Relaxed structures: Pnnm RuP2(010) on P21 HfZrO4(102) [ferroelectric hafnia (210)]

4 cells of RuP2(010) on 1 of HfZrO4(102), with [100] along [010]; the film is strained by −0.9% and −1.7% in the plane and +0.4% along its normal. The learned potential PET-MAD placed the film on the substrate, for up to three pairs of terminations. DFT then relaxed up to 6 Å on each side of the interface, with the rest of the substrate held and the rest of the film rigid, and the same atoms of each slab alone.

The interface (16 Hf, 64 O, 64 P, 32 Ru and 16 Zr atoms), relaxed in r2SCAN+rVV10:
192
Lattice="5.0603 0 0 0 11.3636 0 0 0 56" pbc="T T F"
O 4.167 6.34 7.127
O 3.863 0.816 7.151
Hf 4.895 10.657 7.817
Zr 2.976 5.015 7.941
O 3.683 9.043 7.917
O 4.101 3.392 8.116
O 1.099 8.945 8.091
O 1.585 3.357 8.2
O 1.571 0.053 8.515
Hf 2.758 1.746 8.55
Zr 4.928 7.431 8.648
O 1.618 6.195 8.853
Zr 2.411 9.535 9.533
O 4.12 10.899 9.619
O 4.08 5.517 9.665
Hf 0.184 3.65 9.81
O 3.896 2.052 10.231
O 1.351 1.99 10.445
O 3.73 8.04 10.362
O 1.188 7.996 10.559
O 1.826 4.446 10.856
Hf 2.453 6.366 10.882
Zr 0.037 0.485 11.205
O 1.762 10.671 11.172
O 4.407 3.862 11.874
Zr 2.586 2.762 11.961
Hf 5.035 8.244 12.227
O 4.311 10.126 12.238
O 3.782 6.528 12.533
O 3.784 1.19 12.738
O 1.254 6.458 12.688
O 1.252 1.119 12.893
O 1.805 8.882 13.166
Hf 2.516 10.784 13.189
O 1.832 3.837 13.504
Zr 5.04 4.938 13.479
O 4.362 8.28 14.249
Zr 2.51 7.18 14.274
Hf 5.046 1.334 14.563
O 4.335 3.236 14.587
O 3.782 10.998 14.86
O 1.254 10.928 15.015
O 3.784 5.66 15.065
O 1.252 5.589 15.22
O 1.805 1.988 15.492
Hf 2.516 3.89 15.516
O 1.832 8.307 15.831
Zr 5.04 9.408 15.806
Zr 2.51 0.286 16.6
O 4.362 1.387 16.575
Hf 5.046 5.804 16.89
O 4.335 7.706 16.914
O 3.782 4.105 17.187
O 1.254 4.034 17.341
O 3.784 10.13 17.392
O 1.252 10.059 17.546
O 1.805 6.458 17.819
Hf 2.516 8.36 17.843
Zr 5.04 2.514 18.132
O 1.832 1.414 18.158
Zr 2.51 4.756 18.927
O 4.362 5.857 18.902
O 4.335 0.813 19.24
Hf 5.046 10.274 19.217
O 3.782 8.575 19.514
O 3.784 3.236 19.718
O 1.254 8.504 19.668
O 1.255 3.13 19.933
Hf 2.53 1.45 20.198
O 1.749 10.947 20.217
O 1.84 5.812 20.528
Zr 0.019 6.935 20.454
Zr 2.541 9.202 21.237
O 4.279 10.383 21.219
O 4.306 5.227 21.526
Hf 4.997 3.33 21.553
O 3.788 1.69 21.793
O 3.817 7.693 21.922
O 1.253 1.651 22.177
O 1.303 7.608 22.199
Hf 2.646 6.005 22.585
Zr 5.006 0.103 22.813
O 1.535 4.173 22.807
O 1.595 10.111 22.864
O 4.117 3.496 23.551
O 4.109 9.618 23.799
Zr 2.419 2.301 23.864
Hf 0.194 7.96 23.888
O 4.096 6.317 24.02
O 3.633 0.708 24.12
O 1.539 6.316 24.402
Zr 0.329 4.727 24.54
O 1.197 0.637 24.724
Hf 2.464 10.425 24.704
O 1.57 3.361 25.398
O 1.327 8.912 25.366
P 4.149 2.078 26.7
P 4.17 7.756 26.737
P 4.135 10.574 26.842
P 4.151 4.909 26.871
Ru 0.794 0.648 27.525
Ru 0.838 3.473 27.566
Ru 0.817 6.332 27.609
Ru 0.823 9.147 27.565
P 2.586 2.048 28.233
P 2.576 7.757 28.245
P 2.526 4.892 28.294
P 2.539 10.591 28.292
P 0.052 0.641 29.652
P 0.06 3.47 29.677
P 0.05 6.322 29.696
P 0.064 9.173 29.683
Ru 3.401 2.058 30.448
Ru 3.397 4.897 30.461
Ru 3.406 7.747 30.451
Ru 3.39 10.586 30.465
P 1.685 0.643 31.185
P 1.688 3.471 31.201
P 1.7 6.326 31.198
P 1.688 9.163 31.206
P 4.216 2.064 32.653
P 4.216 4.905 32.653
P 4.216 7.746 32.653
P 4.216 10.587 32.653
Ru 0.872 0.639 33.405
Ru 0.872 3.48 33.405
Ru 0.872 6.321 33.405
Ru 0.872 9.162 33.405
P 2.59 2.061 34.161
P 2.59 4.902 34.161
P 2.59 7.743 34.161
P 2.59 10.584 34.161
P 0.06 0.644 35.609
P 0.06 3.485 35.609
P 0.06 6.326 35.609
P 0.06 9.167 35.609
Ru 3.404 2.061 36.364
Ru 3.404 4.902 36.364
Ru 3.404 7.743 36.364
Ru 3.404 10.584 36.364
P 1.685 0.643 37.115
P 1.685 3.484 37.115
P 1.685 6.325 37.115
P 1.685 9.165 37.115
P 4.216 2.064 38.569
P 4.216 4.905 38.569
P 4.216 7.746 38.569
P 4.216 10.587 38.569
Ru 0.872 0.639 39.321
Ru 0.872 3.48 39.321
Ru 0.872 6.321 39.321
Ru 0.872 9.162 39.321
P 2.59 2.061 40.077
P 2.59 4.902 40.077
P 2.59 7.743 40.077
P 2.59 10.584 40.077
P 0.06 0.644 41.525
P 0.06 3.485 41.525
P 0.06 6.326 41.525
P 0.06 9.167 41.525
Ru 3.404 2.061 42.281
Ru 3.404 4.902 42.281
Ru 3.404 7.743 42.281
Ru 3.404 10.584 42.281
P 1.685 0.643 43.032
P 1.685 3.484 43.032
P 1.685 6.325 43.032
P 1.685 9.165 43.032
P 4.222 2.066 44.493
P 4.222 4.907 44.493
P 4.222 7.748 44.493
P 4.222 10.589 44.493
Ru 0.868 0.644 45.22
Ru 0.868 3.485 45.22
Ru 0.868 6.326 45.22
Ru 0.868 9.167 45.22
P 2.577 2.065 46.001
P 2.577 4.905 46.001
P 2.577 7.746 46.001
P 2.577 10.587 46.001
P 0.031 0.646 47.43
P 0.031 3.487 47.43
P 0.031 6.327 47.43
P 0.031 9.168 47.43
Ru 3.368 2.061 48.093
Ru 3.368 4.902 48.093
Ru 3.368 7.743 48.093
Ru 3.368 10.584 48.093
P 1.652 0.65 48.923
P 1.652 3.491 48.923
P 1.652 6.332 48.923
P 1.652 9.172 48.923

The strained slab of Pnnm RuP2(010) alone (64 P and 32 Ru atoms), relaxed in r2SCAN+rVV10:
96
Lattice="5.0603 0 0 0 11.3636 0 0 0 35.84" pbc="T T F"
P 4.165 2.042 6.774
P 4.165 4.883 6.774
P 4.165 7.724 6.773
P 4.165 10.565 6.774
Ru 0.797 0.621 7.703
Ru 0.797 3.462 7.703
Ru 0.797 6.303 7.703
Ru 0.797 9.144 7.703
P 2.576 2.042 8.313
P 2.576 4.883 8.313
P 2.576 7.724 8.313
P 2.576 10.565 8.313
P 0.047 0.622 9.775
P 0.047 3.462 9.775
P 0.047 6.303 9.775
P 0.047 9.144 9.775
Ru 3.396 2.042 10.54
Ru 3.396 4.883 10.54
Ru 3.396 7.724 10.54
Ru 3.396 10.565 10.54
P 1.691 0.621 11.283
P 1.691 3.462 11.283
P 1.691 6.303 11.283
P 1.691 9.144 11.283
P 4.204 2.045 12.736
P 4.204 4.886 12.736
P 4.204 7.727 12.736
P 4.204 10.568 12.736
Ru 0.861 0.62 13.488
Ru 0.861 3.461 13.488
Ru 0.861 6.302 13.488
Ru 0.861 9.143 13.488
P 2.578 2.042 14.243
P 2.578 4.883 14.243
P 2.578 7.724 14.243
P 2.578 10.565 14.243
P 0.049 0.625 15.692
P 0.049 3.466 15.692
P 0.049 6.307 15.692
P 0.049 9.148 15.692
Ru 3.392 2.042 16.447
Ru 3.392 4.883 16.447
Ru 3.392 7.724 16.447
Ru 3.392 10.565 16.447
P 1.674 0.624 17.198
P 1.674 3.464 17.198
P 1.674 6.305 17.198
P 1.674 9.146 17.198
P 4.204 2.045 18.652
P 4.204 4.886 18.652
P 4.204 7.727 18.652
P 4.204 10.568 18.652
Ru 0.861 0.62 19.404
Ru 0.861 3.461 19.404
Ru 0.861 6.302 19.404
Ru 0.861 9.143 19.404
P 2.578 2.042 20.16
P 2.578 4.883 20.16
P 2.578 7.724 20.16
P 2.578 10.565 20.16
P 0.049 0.625 21.608
P 0.049 3.466 21.608
P 0.049 6.307 21.608
P 0.049 9.148 21.608
Ru 3.392 2.042 22.363
Ru 3.392 4.883 22.363
Ru 3.392 7.724 22.363
Ru 3.392 10.565 22.363
P 1.674 0.624 23.115
P 1.674 3.464 23.115
P 1.674 6.305 23.115
P 1.674 9.146 23.115
P 4.211 2.047 24.576
P 4.211 4.888 24.576
P 4.211 7.729 24.576
P 4.211 10.57 24.576
Ru 0.857 0.625 25.303
Ru 0.857 3.466 25.303
Ru 0.857 6.307 25.303
Ru 0.857 9.148 25.303
P 2.566 2.045 26.084
P 2.566 4.886 26.084
P 2.566 7.727 26.084
P 2.566 10.568 26.084
P 0.02 0.626 27.513
P 0.02 3.467 27.513
P 0.02 6.308 27.513
P 0.02 9.149 27.513
Ru 3.356 2.042 28.176
Ru 3.356 4.883 28.176
Ru 3.356 7.724 28.176
Ru 3.356 10.565 28.176
P 1.64 0.631 29.006
P 1.64 3.471 29.006
P 1.64 6.312 29.006
P 1.64 9.153 29.006
